Relaxed point defects in Ca2SnO4 (Pbam)

Each is one defect in a periodic cell, named by the atoms that it adds and removes. Nearby atoms may have rearranged, and its site needn't be the most stable one. Unless it was free, the lattice is the bulk crystal's, which may come from another functional.

Sc in place of one Sn atom (Ca24O48ScSn11, charge -1), relaxed in r2SCAN:
84
Lattice="5.7442 -9.7152 0 5.7442 9.7152 0 5.7442 0 9.7996" pbc="T T T"
Ca 6.143 -6.651 0.01
Ca 2.443 -1.744 0.01
O 7.05 0.471 -0.001
Ca 9.047 1.742 0.01
O 4.187 4.398 -0.001
Ca 5.349 6.647 0.011
O 7.85 -6.735 1.63
Sn 8.618 -4.859 1.63
O 3.658 -2.986 1.631
O 9.386 -2.982 1.631
O 6.527 -1.874 1.631
Sn 5.745 -0.001 1.629
Sc 11.488 -0.002 1.631
O 4.964 1.872 1.632
O 10.696 1.91 1.631
O 7.834 2.984 1.631
Sn 8.618 4.856 1.63
O 6.541 7.802 1.632
Ca 6.143 -6.651 3.252
O 9.93 -5.319 3.262
O 7.305 -4.399 3.262
Ca 5.337 -3.091 3.265
Ca 11.093 -3.067 3.251
Ca 8.224 -1.752 3.268
O 4.445 -0.473 3.262
O 10.153 -0.464 3.316
O 7.048 0.471 3.262
O 12.828 0.461 3.316
Ca 3.267 1.749 3.268
Ca 9.047 1.742 3.252
Ca 6.154 3.091 3.265
O 9.929 4.402 3.271
O 7.308 5.311 3.272
Ca 8.19 7.973 3.252
O 7.845 -6.731 4.902
Sn 8.617 -4.859 4.892
O 9.391 -2.987 4.902
O 6.525 -1.878 4.896
O 12.266 -1.887 4.913
Sn 5.746 -0.001 4.902
Sn 11.491 -0.001 4.875
O 4.966 1.876 4.896
O 10.713 1.883 4.913
O 7.845 2.978 4.899
Sn 8.619 4.856 4.897
O 9.391 6.735 4.899
Ca 9.02 -7.96 6.533
O 9.929 -5.322 6.528
O 7.307 -4.396 6.529
Ca 11.084 -3.096 6.529
Ca 8.215 -1.758 6.534
Ca 13.96 -1.758 6.528
O 4.44 -0.467 6.522
O 10.184 -0.467 6.54
O 7.053 0.464 6.521
O 12.796 0.464 6.541
Ca 9.021 1.755 6.529
Ca 6.152 3.092 6.533
Ca 11.896 3.092 6.529
O 9.929 4.393 6.533
O 7.307 5.319 6.532
Ca 11.083 6.621 6.532
O 10.714 -7.832 8.148
O 6.521 -1.887 8.149
Sn 8.618 -4.86 8.164
O 9.391 -2.981 8.162
O 12.269 -1.878 8.164
Sn 5.747 -0.002 8.186
Sn 11.49 -0.001 8.162
O 10.71 1.875 8.166
O 7.845 2.984 8.16
O 13.589 2.978 8.162
Sn 8.618 4.856 8.169
O 9.391 6.728 8.16
O 15.895 -0.463 9.745
O 7.084 0.461 9.744
O 9.929 -5.312 9.79
O 13.05 -4.399 9.799
Ca 11.082 -3.091 9.796
Ca 13.968 -1.753 9.793
O 10.187 -0.474 9.798
Ca 9.012 1.748 9.794
Ca 11.898 3.089 9.797
O 13.052 5.311 9.789

Sc in place of one Sn atom (Ca24O48ScSn11, charge +1), loosely relaxed in r2SCAN:
84
Lattice="5.7442 -9.7152 0 5.7442 9.7152 0 5.7442 0 9.7996" pbc="T T T"
Ca 6.116 -6.511 0.026
O 7.343 -4.375 0.008
O 7.062 0.477 0.013
Ca 3.317 1.751 0.032
Ca 9.014 1.773 0.01
Ca 6.157 3.108 0.004
O 4.198 4.392 0.003
O 1.391 -0.101 0.461
O 6.79 8.323 1.208
O 7.833 -6.742 1.615
Sn 8.644 -4.86 1.632
O 3.669 -2.976 1.617
O 9.481 -2.975 1.637
O 6.536 -1.872 1.625
Sn 5.758 0.006 1.628
O 4.955 1.873 1.634
O 10.656 1.997 1.638
O 7.814 3.017 1.636
Sn 8.624 4.87 1.627
Sc 11.235 0.139 1.817
O 7.322 -4.386 3.245
O 7.287 5.403 3.216
Ca 8.217 8.03 3.222
Ca 6.132 -6.616 3.284
O 9.924 -5.322 3.274
Ca 5.33 -3.09 3.254
Ca 11.027 -3.149 3.345
Ca 8.189 -1.774 3.262
O 4.436 -0.468 3.25
O 7.04 0.484 3.268
O 12.735 0.484 3.349
Ca 3.231 1.735 3.273
Ca 8.976 1.822 3.304
Ca 6.117 3.088 3.264
O 9.899 4.41 3.279
O 10.081 -0.462 3.375
O 7.821 -6.742 4.903
Sn 8.601 -4.88 4.903
O 9.388 -3.013 4.905
O 6.51 -1.87 4.891
O 12.251 -1.874 4.864
Sn 5.736 0.004 4.881
Sn 11.473 0.014 4.94
O 4.949 1.866 4.903
O 10.679 1.89 4.927
O 7.8 3.019 4.904
Sn 8.592 4.885 4.892
O 9.374 6.754 4.877
Ca 9.014 -7.941 6.535
O 9.919 -5.389 6.515
O 7.301 -4.406 6.53
Ca 11.115 -3.108 6.519
Ca 8.219 -1.757 6.484
Ca 13.94 -1.775 6.519
O 4.386 -0.472 6.492
Ca 9.01 1.764 6.548
Ca 11.877 3.087 6.543
O 9.91 4.388 6.525
Ca 11.079 6.585 6.494
O 10.177 -0.462 6.571
O 7.015 0.462 6.568
O 12.798 0.472 6.556
Ca 6.153 3.06 6.552
O 7.312 5.315 6.554
Sn 8.629 -4.882 8.135
O 9.47 -3.045 8.067
O 6.532 -1.88 8.122
Sn 5.616 -0.093 8.115
O 10.781 -7.882 8.232
O 12.285 -1.874 8.165
Sn 11.512 0.009 8.176
O 10.704 1.881 8.187
O 7.835 2.954 8.221
O 13.585 2.974 8.175
Sn 8.636 4.841 8.169
O 9.422 6.724 8.159
Ca 8.422 -1.906 9.632
O 9.92 -5.294 9.78
Ca 11.153 -3.107 9.789
Ca 13.976 -1.753 9.792
O 10.209 -0.464 9.785
O 15.895 -0.44 9.771
O 13.079 5.383 9.781
Ca 11.104 6.65 9.752

Sc in place of one Sn atom (Ca24O48ScSn11, charge +3, atomic moments summing to 1.7 μB), loosely relaxed in r2SCAN:
84
Lattice="5.7442 -9.7152 0 5.7442 9.7152 0 5.7442 0 9.7996" pbc="T T T"
Ca 6.125 -6.541 0.009
O 4.172 -5.34 0.002
Ca 5.349 -3.095 0.002
Ca 2.504 -1.847 0.012
O 4.398 -0.428 0.013
O 7.057 0.455 0.01
Ca 3.405 1.929 0.028
O 4.166 4.385 0.005
O 1.7 0.486 0.944
O 7.811 -6.667 1.632
Sn 8.605 -4.8 1.631
O 3.656 -3.001 1.632
O 9.403 -2.932 1.632
O 6.501 -1.87 1.632
Sc 11.189 -0.196 1.632
Sn 5.738 0.009 1.632
O 10.705 1.786 1.632
O 5.04 1.918 1.632
O 7.852 2.984 1.632
Sn 8.62 4.847 1.632
O 6.479 7.734 1.633
O 1.705 0.486 2.301
Ca 3.404 1.928 3.235
Ca 6.124 -6.54 3.255
O 9.91 -5.33 3.259
O 7.31 -4.358 3.276
Ca 11.064 -3.154 3.285
Ca 5.349 -3.096 3.262
Ca 8.18 -1.78 3.285
O 4.398 -0.428 3.252
O 7.057 0.456 3.254
Ca 9.007 1.765 3.269
Ca 6.188 3.134 3.269
O 9.916 4.376 3.261
O 7.319 5.337 3.269
Ca 8.248 7.868 3.252
O 10.176 -0.477 3.37
O 12.278 -1.782 4.83
Sn 5.733 0.014 4.839
O 7.812 -6.752 4.854
Sn 8.601 -4.859 4.903
O 9.398 -2.986 4.919
O 6.484 -1.87 4.909
O 10.747 1.841 4.863
O 4.983 1.896 4.899
O 7.846 2.97 4.904
Sn 8.617 4.84 4.912
O 9.39 6.71 4.889
Sn 11.283 -0.071 5.092
O 4.322 -0.465 6.416
Ca 8.986 -7.937 6.496
O 9.906 -5.352 6.527
O 7.298 -4.395 6.534
Ca 8.167 -1.792 6.54
Ca 13.912 -1.792 6.524
O 6.986 0.463 6.533
O 12.73 0.463 6.531
Ca 6.14 3.085 6.533
Ca 11.884 3.086 6.531
O 9.905 4.364 6.537
O 7.298 5.32 6.53
Ca 11.065 6.57 6.508
Ca 11.065 -3.145 6.556
O 10.065 -0.466 6.648
Ca 8.986 1.778 6.568
Sn 5.541 -0.071 7.973
O 9.398 6.73 8.144
O 10.747 -7.875 8.2
Sn 8.616 -4.875 8.151
O 9.389 -3.005 8.175
O 12.228 -1.869 8.155
O 6.533 -1.783 8.234
Sn 11.476 0.014 8.225
O 10.727 1.896 8.164
O 7.812 2.964 8.209
O 13.59 2.969 8.159
Sn 8.601 4.857 8.162
O 15.92 -0.478 9.693
O 13.053 -4.358 9.788
Ca 13.924 -1.78 9.779
Ca 14.751 1.765 9.795
Ca 11.932 3.134 9.795
O 13.064 5.337 9.794
Ca 11.064 6.561 9.779

Sc in place of one Sn atom (Ca24O48ScSn11, atomic moments summing to 0.9 μB), loosely relaxed in r2SCAN:
84
Lattice="5.7442 -9.7152 0 5.7442 9.7152 0 5.7442 0 9.7996" pbc="T T T"
O 4.184 -5.326 0.001
O 4.443 -0.471 0
O 7.049 0.468 0
O 7.308 5.324 0.001
O 7.839 -6.737 1.631
Sn 8.618 -4.859 1.63
O 3.648 -2.983 1.631
O 9.397 -2.981 1.631
O 6.525 -1.875 1.631
Sn 5.746 -0.001 1.633
Sc 11.49 -0.001 1.631
O 4.966 1.873 1.631
O 10.683 1.906 1.63
O 7.844 2.981 1.631
Sn 8.618 4.856 1.631
O 6.552 7.806 1.631
Ca 6.159 -6.63 3.273
O 9.927 -5.321 3.263
O 7.308 -4.397 3.263
Ca 5.344 -3.09 3.264
Ca 11.077 -3.087 3.273
Ca 8.215 -1.756 3.266
O 4.44 -0.471 3.262
O 10.164 -0.459 3.295
O 7.051 0.469 3.262
O 12.816 0.456 3.295
Ca 9.019 1.743 3.274
Ca 3.277 1.754 3.267
Ca 6.147 3.088 3.265
O 9.929 4.389 3.26
O 7.307 5.323 3.26
Ca 8.217 7.97 3.274
O 7.842 -6.734 4.901
Sn 8.618 -4.859 4.894
O 9.393 -2.984 4.901
O 6.525 -1.876 4.898
O 12.269 -1.883 4.9
Sn 5.746 -0.001 4.895
Sn 11.49 -0.002 4.888
O 4.966 1.874 4.898
O 10.712 1.879 4.899
O 7.838 2.984 4.896
Sn 8.618 4.856 4.9
O 9.397 6.728 4.896
Ca 9.02 -7.959 6.531
O 9.926 -5.324 6.53
O 7.31 -4.393 6.53
Ca 11.086 -3.095 6.531
Ca 8.216 -1.759 6.531
Ca 13.96 -1.759 6.53
O 4.443 -0.468 6.524
O 10.185 -0.468 6.536
O 7.05 0.465 6.524
O 12.795 0.466 6.536
Ca 9.02 1.756 6.531
Ca 6.149 3.093 6.53
Ca 11.894 3.093 6.532
O 9.926 4.39 6.531
O 7.31 5.322 6.531
Ca 11.086 6.62 6.53
O 10.712 -7.835 8.162
Sn 8.618 -4.859 8.161
O 9.397 -2.987 8.165
O 6.524 -1.883 8.162
O 12.27 -1.877 8.163
Sn 5.746 -0.001 8.174
Sn 11.49 -0.001 8.163
O 10.71 1.874 8.163
O 7.842 2.981 8.16
O 13.583 2.984 8.165
Sn 8.618 4.856 8.167
O 9.393 6.731 8.16
Ca 11.903 -6.63 9.789
O 13.052 -4.397 9.797
Ca 11.089 -3.09 9.797
Ca 13.959 -1.756 9.795
Ca 8.217 -1.745 9.787
O 15.908 -0.459 9.766
O 7.072 0.456 9.766
Ca 14.763 1.742 9.787
Ca 9.02 1.753 9.795
Ca 11.891 3.088 9.797
O 9.928 4.395 9.798
Ca 11.077 6.627 9.789

Sc in place of one Sn atom (Ca24O48ScSn11, charge +2, atomic moments summing to 0.9 μB), loosely relaxed in r2SCAN:
84
Lattice="5.7442 -9.7152 0 5.7442 9.7152 0 5.7442 0 9.7996" pbc="T T T"
Ca 6.115 -6.555 0.032
Ca 2.479 -1.856 0.039
O 4.397 -0.43 0.015
O 7.056 0.455 0.01
Ca 9.025 1.771 0.002
Ca 3.406 1.927 0.029
O 4.173 4.391 0.004
O 1.679 0.501 0.935
O 7.833 -6.655 1.632
Sn 8.611 -4.793 1.632
O 3.672 -3.011 1.632
O 9.399 -2.923 1.632
O 6.5 -1.873 1.632
Sc 11.156 -0.214 1.632
Sn 5.739 0.008 1.632
O 10.734 1.809 1.633
O 5.043 1.918 1.632
O 7.855 2.98 1.632
Sn 8.626 4.843 1.632
O 6.482 7.761 1.633
O 1.685 0.5 2.315
Ca 6.115 -6.554 3.233
O 4.398 -0.43 3.249
Ca 3.406 1.927 3.234
Ca 8.223 7.859 3.224
O 9.917 -5.325 3.26
O 7.316 -4.35 3.277
Ca 5.337 -3.099 3.269
Ca 11.085 -3.138 3.272
Ca 8.171 -1.788 3.296
O 7.056 0.455 3.254
Ca 9.025 1.771 3.263
Ca 6.2 3.131 3.274
O 9.922 4.386 3.273
O 7.323 5.32 3.282
O 10.139 -0.476 3.401
O 7.818 -6.753 4.85
O 12.274 -1.783 4.839
Sn 5.732 0.012 4.836
Sn 8.605 -4.859 4.902
O 9.399 -2.988 4.919
O 6.478 -1.871 4.919
O 10.753 1.847 4.871
O 4.985 1.896 4.902
O 7.854 2.964 4.916
Sn 8.619 4.839 4.906
O 9.382 6.715 4.9
Sn 11.276 -0.071 5.09
O 4.318 -0.461 6.411
Ca 8.987 -7.939 6.499
O 9.912 -5.355 6.523
O 7.297 -4.399 6.53
Ca 11.061 -3.152 6.548
Ca 8.169 -1.796 6.544
Ca 13.913 -1.796 6.519
O 6.98 0.463 6.533
O 12.724 0.463 6.531
Ca 6.149 3.084 6.538
Ca 11.893 3.084 6.526
O 9.912 4.36 6.541
O 7.297 5.317 6.533
Ca 11.061 6.563 6.516
Ca 8.987 1.776 6.564
O 10.063 -0.461 6.653
Sn 5.531 -0.072 7.974
O 12.223 -1.871 8.145
O 13.598 2.964 8.148
O 9.399 6.727 8.145
O 10.752 -7.869 8.192
Sn 8.62 -4.876 8.158
O 9.382 -3 8.164
O 6.529 -1.783 8.225
Sn 11.476 0.012 8.229
O 10.73 1.896 8.162
O 7.818 2.962 8.213
Sn 8.605 4.856 8.161
O 15.883 -0.476 9.662
O 9.923 -5.329 9.791
O 13.06 -4.351 9.786
Ca 11.081 -3.099 9.794
Ca 13.915 -1.788 9.768
Ca 11.944 3.131 9.79
O 13.067 5.32 9.782
Ca 11.085 6.577 9.792

Ti in place of one Sn atom (Ca24O48Sn11Ti), relaxed in r2SCAN:
84
Lattice="5.7442 -9.7152 0 5.7442 9.7152 0 5.7442 0 9.7996" pbc="T T T"
Ca 6.154 -6.649 0.013
O 4.185 -5.33 0.003
Ca 8.218 -1.755 0.001
Ca 2.453 -1.743 0.017
Ca 3.272 1.749 0.002
Ca 9.037 1.743 0.016
O 7.307 5.327 0.003
Ca 5.338 6.644 0.013
O 10.218 -0.464 0.08
O 1.276 0.462 0.071
O 7.85 -6.733 1.63
Sn 8.618 -4.859 1.631
O 3.645 -2.978 1.631
O 9.386 -2.985 1.631
O 6.523 -1.874 1.631
Sn 5.746 -0.001 1.629
Ti 11.482 -0.005 1.633
O 10.748 1.793 1.63
O 4.968 1.872 1.632
O 7.846 2.976 1.631
Sn 8.618 4.856 1.63
O 6.488 7.917 1.631
Ca 6.155 -6.649 3.249
Ca 11.082 -3.071 3.249
O 10.218 -0.465 3.18
O 12.764 0.462 3.188
Ca 9.036 1.743 3.246
Ca 8.199 7.974 3.244
O 9.929 -5.321 3.265
O 7.306 -4.397 3.265
Ca 5.339 -3.095 3.266
Ca 8.218 -1.756 3.261
O 4.438 -0.464 3.271
O 7.056 0.461 3.27
Ca 3.272 1.752 3.261
Ca 6.151 3.094 3.266
O 9.929 4.384 3.258
O 7.307 5.328 3.258
O 7.84 -6.739 4.893
Sn 8.618 -4.859 4.892
O 9.396 -2.978 4.893
O 6.524 -1.874 4.903
O 12.27 -1.869 4.882
Sn 5.746 -0.001 4.915
Sn 11.493 0 4.86
O 4.967 1.872 4.903
O 10.71 1.866 4.882
O 7.842 2.98 4.893
Sn 8.618 4.856 4.893
O 9.393 6.734 4.893
Ca 9.022 -7.952 6.537
O 9.925 -5.325 6.531
O 7.31 -4.393 6.531
Ca 11.084 -3.095 6.524
Ca 8.214 -1.766 6.537
Ca 13.96 -1.766 6.525
O 10.184 -0.469 6.506
O 12.798 0.466 6.507
Ca 9.023 1.764 6.524
Ca 6.152 3.093 6.537
Ca 11.896 3.093 6.525
O 9.926 4.391 6.531
O 7.311 5.323 6.53
Ca 11.084 6.622 6.536
O 4.439 -0.469 6.556
O 7.056 0.467 6.554
Sn 11.49 -0.001 8.149
O 10.71 -7.849 8.179
Sn 8.618 -4.859 8.168
O 9.393 -2.982 8.168
O 6.524 -1.87 8.179
O 12.269 -1.874 8.157
Sn 5.749 0 8.201
O 10.711 1.871 8.158
O 7.84 2.976 8.169
O 13.586 2.98 8.168
Sn 8.618 4.856 8.169
O 9.396 6.737 8.169
O 13.051 -4.397 9.796
Ca 11.084 -3.094 9.795
O 10.179 -0.465 9.79
O 12.802 0.461 9.79
Ca 11.894 3.092 9.796
O 9.93 4.396 9.796

Ti in place of one Sn atom (Ca24O48Sn11Ti, charge +2), loosely relaxed in r2SCAN:
84
Lattice="5.7442 -9.7152 0 5.7442 9.7152 0 5.7442 0 9.7996" pbc="T T T"
Ca 6.134 -6.599 0.037
O 4.179 -5.345 0.005
O 10.269 -0.474 0.002
O 4.432 -0.446 0.012
O 7.085 0.444 0.007
Ca 9.018 1.776 0.011
Ca 3.355 1.868 0.048
Ca 2.467 -1.773 0.063
O 1.593 0.454 0.87
O 7.826 -6.648 1.632
Sn 8.604 -4.802 1.632
O 3.643 -2.99 1.632
O 9.386 -2.941 1.632
O 6.512 -1.879 1.632
Ti 11.271 -0.145 1.632
Sn 5.756 0.003 1.634
O 10.724 1.717 1.632
O 5.029 1.902 1.632
O 7.849 2.981 1.632
Sn 8.616 4.852 1.632
O 6.387 7.837 1.631
O 7.343 -9.263 2.378
Ca 6.134 -6.597 3.226
Ca 3.355 1.868 3.215
Ca 8.21 7.941 3.2
O 9.912 -5.322 3.266
O 7.308 -4.347 3.284
Ca 5.328 -3.092 3.265
Ca 11.075 -3.118 3.266
Ca 8.179 -1.791 3.281
O 10.271 -0.473 3.261
O 4.43 -0.447 3.253
O 7.088 0.444 3.257
Ca 9.02 1.777 3.253
Ca 6.173 3.132 3.271
O 9.924 4.37 3.259
O 7.308 5.329 3.266
O 12.277 -1.786 4.835
Sn 5.741 0.01 4.836
O 7.812 -6.755 4.856
Sn 8.603 -4.857 4.894
O 9.404 -2.973 4.916
O 6.492 -1.869 4.922
O 10.734 1.83 4.858
O 4.973 1.883 4.897
O 7.844 2.972 4.908
Sn 8.61 4.849 4.892
O 9.377 6.723 4.885
Sn 11.315 -0.063 5.067
O 4.335 -0.464 6.449
Ca 8.985 -7.929 6.5
O 9.906 -5.349 6.528
O 7.302 -4.392 6.533
Ca 13.919 -1.8 6.51
O 6.989 0.47 6.538
O 12.734 0.47 6.525
Ca 6.143 3.086 6.536
Ca 11.887 3.086 6.528
O 9.906 4.366 6.535
O 7.302 5.323 6.53
Ca 11.062 6.563 6.509
Ca 11.062 -3.152 6.555
Ca 8.174 -1.801 6.554
O 10.078 -0.464 6.614
Ca 8.985 1.785 6.563
Sn 5.571 -0.063 7.998
O 12.236 -1.869 8.142
O 9.404 6.742 8.147
O 10.734 -7.885 8.205
Sn 8.61 -4.867 8.171
O 9.378 -2.992 8.179
O 6.532 -1.787 8.229
Sn 11.485 0.01 8.226
O 10.717 1.883 8.167
O 7.813 2.961 8.207
O 13.588 2.972 8.156
Sn 8.603 4.858 8.169
O 13.053 -4.347 9.78
Ca 11.073 -3.093 9.799
Ca 13.924 -1.791 9.783
Ca 11.917 3.133 9.793
O 9.912 4.394 9.798
O 13.053 5.33 9.798
Ca 11.075 6.596 9.798

Ti in place of one Sn atom (Ca24O48Sn11Ti, charge +4), loosely relaxed in r2SCAN:
84
Lattice="5.7442 -9.7152 0 5.7442 9.7152 0 5.7442 0 9.7996" pbc="T T T"
Ca 6.121 -6.581 0.024
O 4.176 -5.35 0.004
Ca 5.338 -3.112 -0.001
Ca 2.493 -1.806 0.04
O 10.244 -0.477 0.015
O 4.41 -0.434 0.015
O 7.07 0.446 0.009
Ca 9.006 1.772 0.008
Ca 3.372 1.885 0.034
O 4.163 4.384 0.004
O 7.321 5.344 0
O 1.577 0.512 0.922
O 7.818 -6.648 1.63
Sn 8.616 -4.794 1.631
O 3.657 -2.996 1.632
O 9.402 -2.935 1.632
O 6.508 -1.879 1.632
Ti 11.204 -0.177 1.631
Sn 5.753 0.004 1.631
O 10.754 1.703 1.631
O 5.025 1.902 1.631
O 7.852 2.98 1.632
Sn 8.622 4.85 1.632
O 6.424 7.89 1.631
O 7.333 -9.201 2.346
Ca 6.122 -6.582 3.239
O 10.245 -0.476 3.248
O 4.413 -0.434 3.249
Ca 3.375 1.889 3.23
Ca 8.238 7.914 3.223
O 9.906 -5.331 3.261
O 7.317 -4.359 3.278
Ca 5.338 -3.113 3.264
Ca 11.081 -3.128 3.267
Ca 8.176 -1.788 3.279
O 7.07 0.447 3.255
Ca 9.007 1.773 3.257
Ca 6.178 3.14 3.27
O 9.921 4.365 3.26
O 7.321 5.343 3.263
O 12.277 -1.779 4.821
Sn 5.736 0.01 4.839
O 10.734 1.82 4.849
O 7.811 -6.756 4.853
Sn 8.607 -4.864 4.904
O 9.405 -2.979 4.905
O 6.487 -1.87 4.915
O 4.975 1.886 4.9
O 7.839 2.973 4.904
Sn 8.614 4.846 4.898
O 9.388 6.718 4.887
Sn 11.317 -0.065 5.073
O 4.332 -0.473 6.445
Ca 8.982 -7.938 6.504
O 9.908 -5.352 6.528
O 7.307 -4.389 6.531
Ca 11.067 -3.152 6.549
Ca 8.174 -1.804 6.55
Ca 13.917 -1.803 6.513
O 6.987 0.465 6.525
O 12.73 0.466 6.538
Ca 6.139 3.088 6.537
Ca 11.883 3.088 6.527
O 9.908 4.365 6.535
O 7.308 5.326 6.532
Ca 11.066 6.563 6.514
O 10.078 -0.472 6.618
Ca 8.983 1.778 6.559
Sn 5.571 -0.065 7.988
O 12.231 -1.87 8.149
O 10.734 -7.895 8.215
Sn 8.614 -4.869 8.164
O 9.389 -2.998 8.175
O 6.532 -1.779 8.242
Sn 11.48 0.01 8.226
O 10.72 1.886 8.164
O 7.811 2.959 8.211
O 13.585 2.973 8.159
Sn 8.608 4.851 8.16
O 9.405 6.737 8.158
O 13.06 -4.358 9.784
Ca 13.92 -1.789 9.784
Ca 11.922 3.141 9.794
Ca 11.081 6.588 9.796

Ti in place of one Sn atom (Ca24O48Sn11Ti, charge -2), loosely relaxed in r2SCAN:
84
Lattice="5.7442 -9.7152 0 5.7442 9.7152 0 5.7442 0 9.7996" pbc="T T T"
Ca 6.155 -6.655 0.012
O 4.191 -5.32 0.006
Ca 2.444 -1.732 0.018
Ca 8.225 -1.738 0.002
Ca 3.266 1.734 0.002
Ca 9.045 1.729 0.017
O 7.301 5.319 0.006
Ca 5.338 6.652 0.012
O 10.2 -0.464 0.062
O 1.291 0.462 0.057
O 7.853 -6.744 1.63
Sn 8.618 -4.859 1.63
O 3.643 -2.963 1.631
O 9.383 -2.974 1.631
O 6.528 -1.889 1.631
Sn 5.746 -0.001 1.631
Ti 11.487 -0.002 1.632
O 10.743 1.817 1.63
O 4.964 1.887 1.631
O 7.848 2.959 1.631
Sn 8.618 4.856 1.63
O 6.493 7.893 1.631
Ca 6.155 -6.656 3.249
Ca 11.082 -3.063 3.25
O 10.202 -0.464 3.199
O 12.78 0.462 3.201
Ca 9.046 1.73 3.245
Ca 8.19 7.985 3.244
O 9.935 -5.311 3.265
O 7.3 -4.407 3.265
Ca 5.339 -3.098 3.265
Ca 8.225 -1.739 3.26
O 4.434 -0.462 3.266
O 7.059 0.46 3.267
Ca 3.266 1.735 3.26
Ca 6.152 3.097 3.265
O 9.935 4.394 3.255
O 7.301 5.318 3.255
O 7.84 -6.753 4.894
Sn 8.618 -4.859 4.89
O 9.395 -2.965 4.895
O 6.528 -1.891 4.897
O 12.281 -1.904 4.896
Sn 5.746 -0.001 4.908
Sn 11.491 0.001 4.859
O 4.964 1.889 4.897
O 10.699 1.903 4.895
O 7.838 2.971 4.892
Sn 8.618 4.856 4.892
O 9.397 6.742 4.892
Ca 9.024 -7.957 6.536
O 9.929 -5.319 6.528
O 7.307 -4.4 6.528
Ca 11.083 -3.1 6.526
Ca 8.211 -1.761 6.536
Ca 13.957 -1.761 6.526
O 4.434 -0.463 6.534
O 10.177 -0.464 6.528
O 7.059 0.462 6.533
O 12.803 0.461 6.529
Ca 9.026 1.758 6.526
Ca 6.153 3.097 6.536
Ca 11.896 3.096 6.526
O 9.929 4.397 6.534
O 7.307 5.316 6.533
Ca 11.083 6.616 6.535
O 10.699 -7.814 8.165
Sn 8.618 -4.859 8.169
O 9.397 -2.973 8.17
O 6.536 -1.905 8.166
O 12.272 -1.89 8.163
Sn 5.747 -0.002 8.204
Sn 11.49 0 8.153
O 10.707 1.889 8.165
O 7.841 2.962 8.167
O 13.582 2.97 8.169
Sn 8.618 4.856 8.171
O 9.395 6.751 8.167
O 13.045 -4.407 9.796
Ca 11.084 -3.098 9.796
O 10.178 -0.464 9.795
O 12.803 0.46 9.795
Ca 11.896 3.095 9.797
O 9.936 4.406 9.797

Ti in place of one Sn atom (Ca24O48Sn11Ti, charge -1, atomic moments summing to 0.8 μB), loosely relaxed in r2SCAN:
84
Lattice="5.7442 -9.7152 0 5.7442 9.7152 0 5.7442 0 9.7996" pbc="T T T"
Ca 6.15 -6.668 0.01
Ca 2.441 -1.728 0.012
O 4.441 -0.465 0
Ca 9.053 1.729 0.012
Ca 5.343 6.667 0.009
O 7.857 -6.734 1.629
Sn 8.619 -4.856 1.629
O 3.646 -2.975 1.629
O 9.379 -2.978 1.629
O 6.527 -1.872 1.629
Sn 5.746 0.001 1.633
Ti 11.489 0 1.629
O 10.734 1.831 1.63
O 4.965 1.875 1.628
O 7.848 2.977 1.629
Sn 8.618 4.86 1.627
O 6.504 7.886 1.628
Ca 6.15 -6.666 3.249
Ca 11.088 -3.049 3.248
Ca 9.054 1.73 3.247
Ca 8.183 7.985 3.247
O 9.931 -5.313 3.263
O 7.304 -4.4 3.262
Ca 5.338 -3.093 3.262
Ca 8.229 -1.735 3.264
O 4.436 -0.467 3.259
O 10.195 -0.468 3.289
O 7.055 0.47 3.26
O 12.788 0.469 3.292
Ca 3.262 1.739 3.264
Ca 6.154 3.096 3.261
O 9.931 4.396 3.26
O 7.305 5.319 3.258
O 7.846 -6.733 4.898
Sn 8.618 -4.856 4.889
O 9.391 -2.979 4.896
O 6.524 -1.877 4.891
O 12.273 -1.89 4.909
Sn 5.746 0.001 4.897
Sn 11.49 0.002 4.884
O 4.968 1.878 4.89
O 10.706 1.894 4.912
O 7.845 2.982 4.891
Sn 8.616 4.86 4.891
O 9.393 6.735 4.892
Ca 9.025 -7.955 6.532
O 9.927 -5.315 6.528
O 7.31 -4.396 6.527
Ca 11.086 -3.091 6.526
Ca 8.212 -1.759 6.532
Ca 13.954 -1.759 6.525
O 4.435 -0.468 6.51
O 10.176 -0.467 6.546
O 7.056 0.468 6.511
O 12.804 0.47 6.547
Ca 9.023 1.759 6.527
Ca 6.15 3.096 6.529
Ca 11.896 3.097 6.528
O 9.927 4.398 6.529
O 7.307 5.319 6.531
Ca 11.087 6.621 6.532
O 10.706 -7.82 8.146
O 6.529 -1.889 8.147
Sn 8.617 -4.855 8.168
O 9.393 -2.979 8.166
O 12.268 -1.876 8.168
Sn 5.744 0.003 8.178
Sn 11.49 0.001 8.156
O 10.713 1.879 8.168
O 7.845 2.982 8.16
O 13.589 2.982 8.167
Sn 8.618 4.859 8.165
O 9.39 6.736 8.16
O 9.932 -5.32 9.798
O 13.049 -4.401 9.795
Ca 11.082 -3.094 9.796
Ca 13.974 -1.736 9.794
O 15.935 -0.469 9.77
O 7.047 0.469 9.764
O 12.795 0.47 9.799
Ca 9.006 1.739 9.793
Ca 11.898 3.1 9.797
O 9.93 4.403 9.793
O 13.049 5.322 9.798
